Relaxed structures from a DFT study of Pd on Pt's site beside a vacancy of Se in free-standing monolayer 1T-PtSe2

They can include metastable forms and reference structures, such as a clean host or a free molecule. Learned potentials proposed many of the starting structures, and made any amorphous part.

A slab (PdPt24Se49, charge -1, net moment 1 μB), relaxed in HSE06:
74
Lattice="18.4601 0 0 -9.23 15.9869 0 0 0 19" pbc="T T F"
Se 14.658 4.331 8.146
Se 9.237 13.717 8.138
Se 1.824 1.077 8.227
Se 5.533 1.074 8.222
Se 9.23 1.079 8.233
Se 12.931 1.077 8.219
Se 16.653 1.082 8.233
Se 0.002 4.239 8.22
Se 3.758 4.3 8.183
Se 11.056 4.267 8.246
Se -1.853 7.459 8.211
Se 1.854 7.456 8.216
Se 5.548 7.465 8.248
Se 12.903 7.468 8.237
Se 7.38 10.64 8.241
Se 11.074 10.639 8.236
Se -3.703 10.652 8.226
Se 0.003 10.657 8.212
Se 3.705 10.653 8.229
Se -5.543 13.85 8.215
Se -1.847 13.86 8.215
Se 1.854 13.86 8.215
Se 5.551 13.856 8.217
Se 7.392 4.266 8.252
Se 9.224 7.454 8.255
Pd 0.014 0.013 9.497
Pt 3.679 0 9.51
Pt 7.379 0.002 9.523
Pt 11.086 0.004 9.521
Pt 14.788 0.009 9.509
Pt -1.823 3.2 9.478
Pt 1.831 3.19 9.475
Pt 5.521 3.197 9.533
Pt 12.934 3.205 9.522
Pt -0.003 6.384 9.502
Pt 3.686 6.382 9.528
Pt 14.764 6.393 9.516
Pt -5.538 9.593 9.547
Pt -1.845 9.59 9.516
Pt 1.847 9.589 9.519
Pt 9.228 9.59 9.549
Pt -3.694 12.791 9.518
Pt 0.003 12.792 9.513
Pt 3.7 12.795 9.519
Pt 7.398 12.794 9.516
Pt 11.071 12.785 9.515
Pt 9.228 3.193 9.558
Pt 7.379 6.391 9.56
Pt 11.074 6.393 9.553
Pt 5.535 9.594 9.553
Se 3.644 2.127 10.808
Se 7.365 2.119 10.843
Se 11.094 2.122 10.84
Se 14.816 2.144 10.793
Se -1.837 5.299 10.788
Se 1.821 5.292 10.802
Se 5.522 5.322 10.848
Se 12.933 5.328 10.836
Se -3.675 8.522 10.834
Se -0.001 8.525 10.815
Se 3.675 8.518 10.838
Se -5.534 11.741 10.837
Se -1.842 11.725 10.816
Se 1.847 11.726 10.817
Se 5.541 11.744 10.836
Se 9.233 11.731 10.833
Se -7.401 14.933 10.803
Se -3.695 14.919 10.82
Se 0.003 14.92 10.818
Se 3.701 14.925 10.817
Se 7.411 14.944 10.802
Se 9.229 5.325 10.862
Se 7.38 8.528 10.859
Se 11.079 8.529 10.853

A slab (PdPt24Se49, charge -2), relaxed in r2SCAN+rVV10:
74
Lattice="18.4222 0 0 -9.2111 15.9541 0 0 0 19" pbc="T T F"
Se 9.209 13.405 8.011
Se 3.738 4.303 8.25
Se 1.791 1.094 8.266
Se 5.511 1.08 8.281
Se 9.209 1.079 8.302
Se 12.907 1.08 8.281
Se 16.624 1.094 8.264
Se 7.382 4.246 8.334
Se 11.039 4.246 8.335
Se -0.002 4.262 8.264
Se 14.691 4.296 8.258
Se 5.534 7.434 8.319
Se 9.21 7.414 8.332
Se 12.886 7.433 8.321
Se -1.855 7.45 8.285
Se 1.851 7.45 8.285
Se -3.705 10.625 8.294
Se -0.002 10.642 8.271
Se 3.702 10.625 8.294
Se 7.367 10.598 8.286
Se 11.053 10.598 8.286
Se -5.545 13.823 8.256
Se -1.851 13.838 8.269
Se 1.846 13.838 8.269
Se 5.541 13.822 8.257
Pt -1.792 3.202 9.544
Pt 1.787 3.202 9.544
Pt 3.642 0.003 9.568
Pt 7.352 0.005 9.604
Pt 11.066 0.004 9.604
Pt 14.775 0.002 9.569
Pd -0.004 0.12 9.615
Pt 5.481 3.187 9.626
Pt 12.937 3.186 9.628
Pt -3.671 6.372 9.628
Pt -0.001 6.387 9.591
Pt 3.669 6.373 9.626
Pt -1.845 9.578 9.606
Pt 1.842 9.578 9.605
Pt 5.523 9.567 9.641
Pt 9.21 9.56 9.624
Pt 12.896 9.567 9.642
Pt 7.383 12.745 9.56
Pt 11.035 12.746 9.559
Pt -3.7 12.771 9.59
Pt -0.002 12.772 9.591
Pt 3.696 12.771 9.59
Pt 9.21 3.179 9.663
Pt 7.361 6.367 9.659
Pt 11.059 6.367 9.66
Se -7.437 14.904 10.843
Se 7.431 14.903 10.845
Se 3.586 2.119 10.897
Se 14.832 2.116 10.901
Se -1.803 5.285 10.918
Se 1.803 5.285 10.915
Se -0.001 8.522 10.93
Se -5.532 11.732 10.941
Se -1.846 11.712 10.917
Se 1.842 11.712 10.916
Se 5.527 11.732 10.941
Se 9.209 11.706 10.902
Se -3.712 14.894 10.909
Se -0.002 14.892 10.92
Se 3.708 14.893 10.909
Se 7.337 2.111 10.955
Se 11.083 2.11 10.957
Se 5.496 5.307 10.964
Se 9.21 5.307 10.989
Se 12.923 5.307 10.967
Se -3.643 8.495 10.969
Se 3.64 8.495 10.969
Se 7.361 8.511 10.963
Se 11.058 8.511 10.964

A slab (PdPt24Se49, charge -2, net moment 2 μB), relaxed in r2SCAN+rVV10:
74
Lattice="18.4222 0 0 -9.2111 15.9541 0 0 0 19" pbc="T T F"
Se 3.827 4.332 8.119
Se 14.598 4.329 8.12
Se 9.21 13.635 8.098
Se 1.808 1.079 8.224
Se 5.522 1.072 8.211
Se 9.21 1.079 8.226
Se 12.899 1.071 8.211
Se 16.611 1.079 8.223
Se -0.001 4.208 8.215
Se 7.387 4.26 8.242
Se 11.036 4.26 8.242
Se -1.852 7.432 8.208
Se 1.851 7.433 8.207
Se 5.545 7.455 8.241
Se 12.877 7.455 8.24
Se -3.702 10.624 8.226
Se -0.001 10.628 8.2
Se 3.7 10.624 8.226
Se 7.366 10.617 8.243
Se 11.055 10.617 8.243
Se -5.54 13.821 8.213
Se -1.848 13.827 8.202
Se 1.846 13.826 8.202
Se 5.538 13.821 8.213
Se 9.211 7.443 8.258
Pd -0.002 0.039 9.517
Pt 3.667 0.004 9.521
Pt 7.361 -0.001 9.533
Pt 11.06 -0.001 9.533
Pt 14.753 0.004 9.52
Pt -1.818 3.167 9.494
Pt 1.816 3.168 9.495
Pt 5.514 3.191 9.54
Pt 12.907 3.19 9.54
Pt 0 6.357 9.514
Pt 3.682 6.367 9.538
Pt 14.74 6.366 9.538
Pt -1.842 9.562 9.531
Pt 1.841 9.562 9.531
Pt -3.691 12.764 9.533
Pt -0.001 12.759 9.523
Pt 3.689 12.763 9.534
Pt 7.378 12.771 9.539
Pt 11.042 12.771 9.54
Pt 9.211 3.185 9.576
Pt 7.366 6.378 9.576
Pt 11.055 6.378 9.576
Pt -5.526 9.571 9.577
Pt 5.524 9.572 9.577
Pt 9.211 9.575 9.575
Se 3.633 2.132 10.826
Se 14.788 2.131 10.825
Se -1.825 5.263 10.821
Se 1.824 5.264 10.822
Se -0.001 8.499 10.849
Se -1.839 11.696 10.85
Se -7.397 14.919 10.835
Se 7.395 14.918 10.835
Se 7.344 2.105 10.885
Se 11.076 2.105 10.885
Se 5.511 5.307 10.877
Se 9.211 5.308 10.902
Se 12.911 5.307 10.876
Se -3.656 8.494 10.885
Se 3.654 8.494 10.885
Se 7.363 8.511 10.901
Se 11.058 8.51 10.9
Se -5.521 11.725 10.888
Se 1.837 11.696 10.85
Se 5.52 11.725 10.888
Se 9.21 11.717 10.873
Se -3.689 14.888 10.854
Se -0.001 14.883 10.851
Se 3.687 14.888 10.854

A slab (PdPt24Se49, charge -2, net moment 2 μB), relaxed in HSE06:
74
Lattice="18.4601 0 0 -9.23 15.9869 0 0 0 19" pbc="T T F"
Se 9.23 13.51 8.065
Se 3.832 4.347 8.206
Se 14.628 4.347 8.206
Se 1.814 1.097 8.307
Se 5.54 1.085 8.279
Se 9.23 1.088 8.295
Se 12.92 1.085 8.28
Se 16.647 1.097 8.308
Se 0 4.234 8.301
Se 7.403 4.276 8.316
Se 11.057 4.276 8.316
Se -1.857 7.455 8.289
Se 1.857 7.455 8.289
Se 5.557 7.473 8.317
Se 9.23 7.455 8.325
Se 12.904 7.473 8.317
Se -3.709 10.648 8.296
Se 3.709 10.648 8.296
Se 7.375 10.629 8.305
Se 11.085 10.629 8.305
Se 0 10.656 8.27
Se -5.549 13.854 8.273
Se -1.85 13.864 8.268
Se 1.85 13.864 8.268
Se 5.549 13.854 8.273
Pt -1.846 3.197 9.549
Pt 1.846 3.197 9.549
Pt 3.675 0.007 9.563
Pt 7.378 0.004 9.581
Pt 11.083 0.004 9.581
Pt 14.786 0.007 9.564
Pd 0 0.064 9.577
Pt 5.536 3.206 9.591
Pt 9.23 3.197 9.627
Pt 12.924 3.206 9.591
Pt 0 6.383 9.578
Pt 3.696 6.394 9.596
Pt 7.385 6.397 9.628
Pt 11.075 6.397 9.628
Pt 14.764 6.394 9.596
Pt -5.535 9.594 9.628
Pt -1.845 9.591 9.584
Pt 1.845 9.591 9.583
Pt 5.535 9.594 9.628
Pt 9.23 9.594 9.613
Pt -3.698 12.796 9.576
Pt 0 12.793 9.568
Pt 3.698 12.796 9.576
Pt 7.393 12.783 9.562
Pt 11.067 12.783 9.562
Se -7.421 14.934 10.826
Se 7.421 14.934 10.826
Se 3.657 2.138 10.853
Se 7.367 2.115 10.911
Se 11.093 2.115 10.911
Se 14.803 2.138 10.853
Se -1.835 5.299 10.866
Se 1.835 5.298 10.865
Se 5.528 5.327 10.913
Se 9.23 5.325 10.935
Se 12.932 5.327 10.913
Se -3.657 8.523 10.923
Se 0 8.532 10.885
Se 3.658 8.523 10.923
Se 7.381 8.535 10.928
Se 11.079 8.535 10.928
Se -1.841 11.731 10.875
Se 1.841 11.731 10.875
Se 9.23 11.742 10.875
Se -5.526 11.752 10.912
Se 5.526 11.752 10.912
Se -3.695 14.921 10.875
Se 0 14.917 10.876
Se 3.695 14.92 10.875

A slab (PdPt24Se49, charge -2), relaxed in HSE06:
74
Lattice="18.4601 0 0 -9.23 15.9869 0 0 0 19" pbc="T T F"
Se 9.23 13.423 8.037
Se 3.805 4.337 8.249
Se 14.655 4.337 8.249
Se 1.808 1.101 8.329
Se 5.537 1.086 8.306
Se 9.23 1.087 8.321
Se 12.924 1.086 8.306
Se 16.652 1.101 8.329
Se 0 4.249 8.325
Se 7.401 4.269 8.347
Se 11.059 4.268 8.347
Se 9.23 7.443 8.347
Se -1.857 7.458 8.315
Se 1.857 7.458 8.315
Se 5.554 7.465 8.342
Se 12.907 7.465 8.342
Se -3.709 10.647 8.318
Se 3.709 10.647 8.318
Se 7.374 10.621 8.32
Se 11.086 10.621 8.32
Se 0 10.659 8.294
Se -5.55 13.853 8.29
Se -1.851 13.867 8.291
Se 1.851 13.867 8.291
Se 5.55 13.853 8.29
Pt 3.668 0.005 9.585
Pt 7.375 0.004 9.606
Pt 11.085 0.004 9.606
Pt 14.792 0.005 9.585
Pd 0 0.079 9.616
Pt -1.837 3.209 9.574
Pt 1.837 3.208 9.574
Pt 5.527 3.204 9.622
Pt 12.933 3.204 9.622
Pt -3.693 6.395 9.625
Pt 0 6.391 9.606
Pt 3.693 6.395 9.625
Pt -5.534 9.59 9.649
Pt -1.845 9.595 9.608
Pt 1.845 9.595 9.608
Pt 5.534 9.59 9.649
Pt 9.23 9.587 9.628
Pt -3.7 12.796 9.595
Pt 0 12.796 9.591
Pt 3.7 12.796 9.595
Pt 7.394 12.77 9.57
Pt 11.066 12.77 9.57
Pt 9.23 3.193 9.656
Pt 7.384 6.392 9.655
Pt 11.077 6.392 9.654
Se -7.431 14.923 10.835
Se 7.431 14.923 10.835
Se 3.646 2.132 10.882
Se 7.365 2.115 10.937
Se 11.096 2.115 10.937
Se 14.815 2.133 10.882
Se -1.83 5.307 10.899
Se 1.83 5.307 10.899
Se 5.525 5.327 10.942
Se 12.935 5.327 10.943
Se -3.654 8.522 10.95
Se 0 8.539 10.912
Se 3.654 8.522 10.95
Se 7.381 8.533 10.947
Se 11.079 8.533 10.947
Se -1.843 11.734 10.897
Se 1.843 11.734 10.897
Se 9.23 11.735 10.886
Se -5.527 11.751 10.931
Se 5.527 11.751 10.931
Se -3.7 14.919 10.896
Se 0 14.919 10.901
Se 3.7 14.919 10.897
Se 9.23 5.324 10.963

A slab (PdPt24Se49, charge -1, net moment 1 μB), relaxed in HSE06:
74
Lattice="18.4601 0 0 -9.23 15.9869 0 0 0 19" pbc="T T F"
Se 3.803 4.33 8.146
Se 9.223 13.715 8.135
Se 1.808 1.081 8.231
Se 5.53 1.075 8.22
Se 9.23 1.077 8.235
Se 12.925 1.073 8.224
Se 16.634 1.077 8.225
Se -0.003 4.238 8.218
Se 7.405 4.265 8.249
Se 14.704 4.297 8.186
Se -1.854 7.454 8.217
Se 1.854 7.457 8.211
Se 5.557 7.466 8.239
Se 12.912 7.463 8.249
Se 3.704 10.65 8.227
Se 7.386 10.636 8.237
Se 11.08 10.637 8.242
Se -3.704 10.651 8.23
Se -0.003 10.655 8.214
Se 5.542 13.848 8.215
Se -5.549 13.853 8.217
Se -1.853 13.858 8.217
Se 1.847 13.857 8.217
Se 11.068 4.264 8.255
Se 9.237 7.452 8.257
Pt 3.672 0.007 9.508
Pt 7.374 0.002 9.523
Pt 11.081 -0.001 9.525
Pt 14.781 -0.001 9.51
Pd 18.446 0.012 9.494
Pt -1.831 3.189 9.475
Pt 1.822 3.198 9.476
Pt 5.526 3.202 9.523
Pt 12.939 3.195 9.535
Pt -3.686 6.38 9.53
Pt 0.003 6.382 9.502
Pt 3.696 6.39 9.516
Pt -1.846 9.587 9.52
Pt 1.845 9.587 9.517
Pt 5.538 9.591 9.548
Pt -3.7 12.793 9.521
Pt -0.003 12.789 9.515
Pt 3.694 12.789 9.52
Pt 7.389 12.784 9.515
Pt 11.062 12.792 9.516
Pt 9.232 3.19 9.561
Pt 7.387 6.391 9.554
Pt 11.081 6.389 9.562
Pt -5.535 9.592 9.554
Pt 9.232 9.588 9.551
Se 3.642 2.141 10.792
Se 7.366 2.12 10.842
Se 11.095 2.117 10.846
Se 14.818 2.125 10.809
Se -1.82 5.291 10.803
Se 1.837 5.297 10.787
Se 5.527 5.325 10.837
Se -3.674 8.516 10.84
Se 0.002 8.522 10.816
Se 3.675 8.519 10.836
Se -5.541 11.742 10.837
Se -1.847 11.724 10.819
Se 1.842 11.722 10.818
Se 5.535 11.74 10.837
Se 9.227 11.731 10.832
Se -7.412 14.943 10.799
Se -3.702 14.923 10.818
Se -0.003 14.918 10.82
Se 3.697 14.917 10.821
Se 7.401 14.932 10.802
Se 9.231 5.323 10.865
Se 12.938 5.32 10.85
Se 7.381 8.527 10.855
Se 11.08 8.527 10.86

A slab (PdPt24Se49, charge -2), relaxed in HSE06:
74
Lattice="18.4601 0 0 -9.23 15.9869 0 0 0 19" pbc="T T F"
Se 9.223 13.377 8.012
Se 1.789 1.102 8.31
Se 5.517 1.087 8.317
Se 9.223 1.085 8.337
Se 12.928 1.087 8.317
Se 16.656 1.102 8.309
Se -0.007 4.279 8.302
Se 3.741 4.312 8.293
Se 14.708 4.31 8.293
Se -1.866 7.467 8.32
Se 1.852 7.467 8.32
Se -3.719 10.645 8.325
Se 3.705 10.646 8.326
Se 7.37 10.607 8.322
Se 11.076 10.606 8.322
Se -0.007 10.664 8.301
Se -5.562 13.851 8.285
Se -1.86 13.87 8.297
Se 1.845 13.87 8.298
Se 5.547 13.85 8.286
Se 7.388 4.256 8.376
Se 11.058 4.256 8.376
Se 5.543 7.449 8.36
Se 9.223 7.421 8.371
Se 12.903 7.448 8.359
Pt 3.643 0.002 9.58
Pt 7.361 0.006 9.615
Pt 11.084 0.005 9.615
Pt 14.803 0.002 9.581
Pd -0.007 0.107 9.63
Pt -1.803 3.221 9.561
Pt 1.79 3.222 9.561
Pt 5.489 3.194 9.646
Pt 12.957 3.194 9.646
Pt -3.686 6.39 9.643
Pt -0.007 6.405 9.606
Pt 3.673 6.39 9.644
Pt -1.854 9.6 9.616
Pt 1.84 9.6 9.616
Pt 9.223 9.574 9.636
Pt -3.712 12.798 9.597
Pt -0.007 12.801 9.598
Pt 3.698 12.798 9.598
Pt 7.39 12.759 9.562
Pt 11.055 12.759 9.561
Pt 9.223 3.185 9.681
Pt 7.37 6.379 9.68
Pt 11.076 6.379 9.679
Pt 5.528 9.585 9.657
Pt 12.918 9.585 9.657
Se -7.454 14.917 10.825
Se 7.44 14.918 10.826
Se 3.592 2.12 10.894
Se 14.854 2.119 10.894
Se -1.816 5.31 10.912
Se 1.802 5.311 10.913
Se -0.007 8.546 10.92
Se -1.853 11.74 10.902
Se 1.838 11.74 10.903
Se 9.223 11.727 10.883
Se -5.539 11.751 10.931
Se 5.525 11.752 10.932
Se -3.723 14.921 10.896
Se -0.007 14.923 10.907
Se 3.709 14.922 10.897
Se 7.347 2.112 10.95
Se 11.099 2.112 10.951
Se 5.501 5.319 10.964
Se 9.223 5.316 10.988
Se 12.945 5.319 10.964
Se -3.657 8.52 10.959
Se 3.643 8.521 10.96
Se 7.372 8.528 10.96
Se 11.074 8.528 10.96

A slab (PdPt24Se49, charge +2), relaxed in rev-vdW-DF2:
74
Lattice="18.5935 0 0 -9.2967 16.1024 0 0 0 19" pbc="T T F"
Se 1.853 1.073 8.182
Se 5.572 1.067 8.173
Se 9.297 1.066 8.187
Se 13.022 1.067 8.173
Se 16.741 1.073 8.182
Se 0 4.291 8.16
Se 3.716 4.295 8.197
Se 7.433 4.288 8.168
Se 11.16 4.288 8.168
Se 14.878 4.295 8.198
Se -1.854 7.518 8.167
Se 1.854 7.518 8.167
Se 5.572 7.516 8.167
Se 9.297 7.515 8.155
Se 13.021 7.516 8.167
Se -3.713 10.74 8.188
Se 0 10.738 8.198
Se 3.713 10.74 8.188
Se 7.436 10.744 8.169
Se 11.157 10.744 8.169
Se -5.574 13.959 8.175
Se -1.859 13.955 8.2
Se 1.859 13.955 8.2
Se 5.574 13.959 8.175
Se 9.297 13.969 8.216
Pt -1.857 3.217 9.432
Pt 1.857 3.217 9.432
Pd 0 0.01 9.473
Pt 3.717 -0.001 9.502
Pt 7.433 0.003 9.513
Pt 11.161 0.003 9.514
Pt 14.877 -0.001 9.502
Pt 5.567 3.23 9.492
Pt 9.297 3.217 9.503
Pt 13.026 3.23 9.492
Pt 0 6.44 9.49
Pt 3.721 6.431 9.491
Pt 7.436 6.44 9.487
Pt 11.157 6.44 9.487
Pt 14.872 6.431 9.491
Pt -5.576 9.665 9.503
Pt -1.859 9.658 9.512
Pt 1.859 9.658 9.512
Pt 5.576 9.665 9.503
Pt 9.297 9.663 9.488
Pt -3.721 12.884 9.515
Pt 0 12.883 9.525
Pt 3.721 12.884 9.515
Pt 7.449 12.884 9.498
Pt 11.145 12.884 9.498
Se 3.666 2.155 10.807
Se 7.42 2.164 10.818
Se 11.173 2.164 10.818
Se 14.927 2.155 10.807
Se -1.839 5.32 10.8
Se 1.839 5.32 10.8
Se 5.585 5.373 10.835
Se 9.297 5.376 10.815
Se 13.008 5.374 10.835
Se -3.724 8.568 10.817
Se 0 8.575 10.835
Se 3.724 8.568 10.817
Se 7.445 8.584 10.815
Se 11.149 8.584 10.815
Se -5.598 11.816 10.821
Se -1.867 11.803 10.844
Se 1.867 11.803 10.845
Se 5.598 11.816 10.821
Se 9.297 11.797 10.841
Se -3.727 15.034 10.842
Se 0 15.041 10.843
Se 3.727 15.034 10.842
Se -7.462 15.064 10.813
Se 7.462 15.064 10.813

A slab (PdPt24Se49, charge +1, net moment 1 μB), relaxed in rev-vdW-DF2:
74
Lattice="18.5935 0 0 -9.2967 16.1024 0 0 0 19" pbc="T T F"
Se -0.001 4.283 8.15
Se 1.846 1.078 8.17
Se 5.571 1.073 8.179
Se 9.297 1.074 8.196
Se 13.023 1.073 8.181
Se 16.747 1.078 8.171
Se 3.713 4.292 8.195
Se 7.434 4.292 8.195
Se 11.159 4.292 8.196
Se 14.88 4.292 8.197
Se -1.858 7.513 8.175
Se 1.857 7.513 8.174
Se 5.576 7.515 8.192
Se 9.297 7.514 8.194
Se 13.018 7.515 8.193
Se -3.719 10.737 8.193
Se 0 10.737 8.196
Se 3.719 10.737 8.193
Se 7.437 10.741 8.191
Se 11.157 10.741 8.191
Se -5.578 13.961 8.178
Se -1.86 13.958 8.198
Se 1.86 13.958 8.198
Se 5.578 13.961 8.179
Se 9.297 13.96 8.188
Pt -1.836 3.205 9.442
Pt 1.836 3.205 9.441
Pd 0 0.037 9.476
Pt 3.708 0.003 9.498
Pt 7.431 0.004 9.516
Pt 11.163 0.004 9.517
Pt 14.885 0.003 9.5
Pt 5.555 3.225 9.506
Pt 9.297 3.218 9.525
Pt 13.038 3.225 9.508
Pt 0 6.431 9.489
Pt 3.71 6.423 9.504
Pt 7.433 6.44 9.52
Pt 11.16 6.44 9.52
Pt 14.883 6.423 9.505
Pt -5.576 9.666 9.522
Pt -1.859 9.657 9.513
Pt 1.859 9.657 9.513
Pt 5.576 9.666 9.521
Pt 9.297 9.667 9.517
Pt -3.723 12.886 9.515
Pt 0 12.883 9.522
Pt 3.723 12.886 9.516
Pt 7.452 12.901 9.504
Pt 11.142 12.901 9.503
Se 3.655 2.148 10.818
Se 14.938 2.148 10.82
Se 7.416 2.157 10.831
Se 11.177 2.157 10.832
Se -1.827 5.314 10.814
Se 1.828 5.314 10.813
Se 5.571 5.367 10.849
Se 9.297 5.372 10.845
Se -3.716 8.569 10.829
Se 0 8.572 10.832
Se 3.716 8.568 10.828
Se 7.44 8.589 10.842
Se 11.153 8.589 10.843
Se -5.596 11.824 10.831
Se -1.865 11.805 10.842
Se 1.865 11.805 10.842
Se 5.596 11.824 10.831
Se 9.297 11.817 10.845
Se -3.733 15.036 10.838
Se 0 15.038 10.842
Se 3.732 15.036 10.839
Se -7.463 15.072 10.823
Se 7.464 15.072 10.824
Se 13.022 5.367 10.85

A slab (PdPt24Se49), relaxed in rev-vdW-DF2:
74
Lattice="18.5935 0 0 -9.2967 16.1024 0 0 0 19" pbc="T T F"
Se 1.838 1.08 8.149
Se 16.754 1.08 8.15
Se 0 4.278 8.127
Se 5.57 1.08 8.178
Se 9.297 1.083 8.201
Se 13.023 1.08 8.18
Se 3.72 4.295 8.178
Se 7.439 4.296 8.217
Se 11.155 4.296 8.218
Se 14.875 4.294 8.182
Se -1.863 7.511 8.171
Se 1.863 7.512 8.17
Se 5.583 7.518 8.212
Se 9.297 7.514 8.23
Se 13.011 7.517 8.213
Se -3.727 10.734 8.195
Se 0 10.736 8.186
Se 3.726 10.735 8.195
Se 7.438 10.735 8.211
Se 11.156 10.735 8.211
Se 9.297 13.948 8.164
Se -5.584 13.96 8.177
Se -1.862 13.96 8.189
Se 1.862 13.96 8.19
Se 5.583 13.96 8.178
Pt -1.812 3.194 9.431
Pt 1.812 3.194 9.429
Pt 3.7 0.008 9.485
Pt 7.429 0.005 9.513
Pt 11.165 0.005 9.514
Pt 14.893 0.008 9.487
Pd 0 0.062 9.463
Pt 5.544 3.221 9.515
Pt 9.297 3.218 9.545
Pt 13.05 3.221 9.517
Pt -3.701 6.416 9.512
Pt 0 6.425 9.473
Pt 3.701 6.417 9.509
Pt 7.431 6.439 9.548
Pt 11.163 6.439 9.55
Pt -5.576 9.667 9.539
Pt -1.859 9.656 9.507
Pt 1.859 9.657 9.507
Pt 5.576 9.667 9.538
Pt 9.297 9.671 9.545
Pt -7.454 12.914 9.51
Pt -3.726 12.888 9.51
Pt 0 12.884 9.512
Pt 3.725 12.888 9.511
Pt 7.454 12.914 9.51
Se 3.639 2.144 10.814
Se 7.411 2.149 10.842
Se 11.182 2.149 10.843
Se 14.955 2.144 10.817
Se -1.815 5.306 10.808
Se 1.816 5.307 10.806
Se -3.706 8.57 10.837
Se 0 8.569 10.82
Se 3.706 8.57 10.836
Se -5.591 11.831 10.839
Se -1.863 11.807 10.833
Se 1.862 11.807 10.833
Se 5.591 11.831 10.839
Se 9.297 11.835 10.85
Se -3.738 15.039 10.827
Se -0.001 15.035 10.835
Se 3.737 15.039 10.829
Se -7.465 15.085 10.823
Se 7.466 15.084 10.824
Se 5.556 5.359 10.856
Se 9.297 5.367 10.873
Se 13.038 5.359 10.858
Se 7.435 8.593 10.868
Se 11.159 8.593 10.869

A slab (PdPt24Se49, charge -1, net moment 1 μB), relaxed in rev-vdW-DF2:
74
Lattice="18.5935 0 0 -9.2967 16.1024 0 0 0 19" pbc="T T F"
Se 9.295 13.8 8.095
Se 1.824 1.095 8.179
Se 5.566 1.087 8.203
Se 9.296 1.088 8.224
Se 13.026 1.086 8.203
Se 16.768 1.095 8.178
Se -0.001 4.292 8.166
Se 3.75 4.323 8.181
Se 7.447 4.291 8.249
Se 11.146 4.291 8.249
Se 14.845 4.32 8.184
Se -1.867 7.519 8.196
Se 1.866 7.518 8.197
Se 5.586 7.51 8.234
Se 13.006 7.511 8.234
Se -3.733 10.731 8.215
Se -0.001 10.741 8.2
Se 3.731 10.731 8.215
Se 7.437 10.714 8.223
Se 11.156 10.714 8.223
Se -5.589 13.956 8.191
Se -1.865 13.965 8.201
Se 1.863 13.965 8.201
Se 5.588 13.956 8.192
Se 9.296 7.5 8.254
Pt 3.69 0.008 9.501
Pt 7.425 0.007 9.531
Pt 11.167 0.007 9.532
Pt 14.902 0.008 9.501
Pd 0 0.053 9.483
Pt -1.804 3.216 9.462
Pt 1.802 3.217 9.461
Pt 5.537 3.221 9.543
Pt 13.056 3.22 9.544
Pt -3.704 6.426 9.538
Pt -0.001 6.438 9.501
Pt 3.702 6.427 9.538
Pt -1.86 9.664 9.527
Pt 1.859 9.664 9.527
Pt -3.729 12.89 9.523
Pt -0.001 12.89 9.524
Pt 3.727 12.89 9.524
Pt 7.45 12.891 9.515
Pt 11.141 12.891 9.514
Pt 9.297 3.214 9.579
Pt 7.43 6.434 9.576
Pt 11.162 6.433 9.576
Pt -5.576 9.661 9.561
Pt 5.575 9.661 9.56
Pt 9.296 9.659 9.56
Se 3.627 2.144 10.829
Se 14.965 2.144 10.83
Se -1.819 5.324 10.831
Se 1.818 5.324 10.83
Se -0.001 8.587 10.846
Se -1.862 11.816 10.848
Se 1.86 11.816 10.848
Se -3.741 15.037 10.842
Se 3.74 15.037 10.842
Se -7.48 15.061 10.81
Se 7.478 15.061 10.811
Se 7.407 2.141 10.873
Se 11.185 2.14 10.874
Se 5.55 5.36 10.881
Se 9.296 5.363 10.905
Se 13.042 5.359 10.882
Se -3.696 8.576 10.871
Se 3.694 8.576 10.87
Se 7.43 8.591 10.89
Se 11.162 8.59 10.89
Se -5.585 11.834 10.863
Se 5.583 11.834 10.863
Se 9.296 11.825 10.854
Se -0.001 15.035 10.851

A slab (PdPt24Se49, charge -2, net moment 2 μB), relaxed in rev-vdW-DF2:
74
Lattice="18.5935 0 0 -9.2967 16.1024 0 0 0 19" pbc="T T F"
Se 3.865 4.377 8.113
Se 14.733 4.374 8.115
Se 9.296 13.78 8.099
Se 1.825 1.09 8.21
Se 5.574 1.087 8.206
Se 9.297 1.093 8.226
Se 13.019 1.085 8.206
Se 16.767 1.09 8.208
Se 0 4.254 8.2
Se 7.453 4.304 8.239
Se 11.142 4.304 8.238
Se -1.869 7.507 8.202
Se 1.87 7.508 8.201
Se 5.596 7.526 8.236
Se 12.998 7.526 8.236
Se -3.735 10.727 8.223
Se 0 10.732 8.198
Se 3.735 10.727 8.223
Se 7.436 10.721 8.237
Se 11.157 10.721 8.237
Se -5.589 13.953 8.207
Se -1.864 13.96 8.2
Se 1.863 13.959 8.2
Se 5.588 13.952 8.206
Se 9.297 7.515 8.255
Pd -0.001 0.04 9.501
Pt 3.701 0.008 9.513
Pt 7.43 0.004 9.532
Pt 11.163 0.004 9.532
Pt 14.892 0.008 9.513
Pt -1.827 3.197 9.483
Pt 1.827 3.199 9.484
Pt 5.564 3.225 9.538
Pt 13.03 3.224 9.538
Pt 0 6.42 9.506
Pt 3.715 6.429 9.534
Pt 14.879 6.429 9.534
Pt -1.859 9.655 9.528
Pt 1.859 9.655 9.529
Pt -3.725 12.887 9.531
Pt 0 12.883 9.523
Pt 3.724 12.886 9.531
Pt 7.448 12.894 9.534
Pt 11.145 12.895 9.534
Pt 9.297 3.218 9.576
Pt 7.435 6.441 9.574
Pt 11.159 6.441 9.574
Pt -5.576 9.666 9.574
Pt 5.576 9.666 9.574
Pt 9.297 9.667 9.571
Se 3.661 2.156 10.82
Se 14.933 2.155 10.819
Se -1.838 5.311 10.813
Se 1.839 5.313 10.814
Se 0 8.579 10.846
Se -1.857 11.809 10.85
Se -7.469 15.065 10.827
Se 7.468 15.065 10.827
Se 7.408 2.129 10.886
Se 11.185 2.13 10.885
Se 5.561 5.361 10.875
Se 9.297 5.362 10.901
Se 13.033 5.36 10.875
Se -3.689 8.574 10.882
Se 3.688 8.575 10.882
Se 7.432 8.594 10.899
Se 11.162 8.594 10.898
Se -5.575 11.843 10.886
Se 1.856 11.809 10.85
Se 5.575 11.843 10.886
Se 9.297 11.83 10.87
Se -3.726 15.032 10.852
Se 0 15.027 10.851
Se 3.726 15.032 10.852
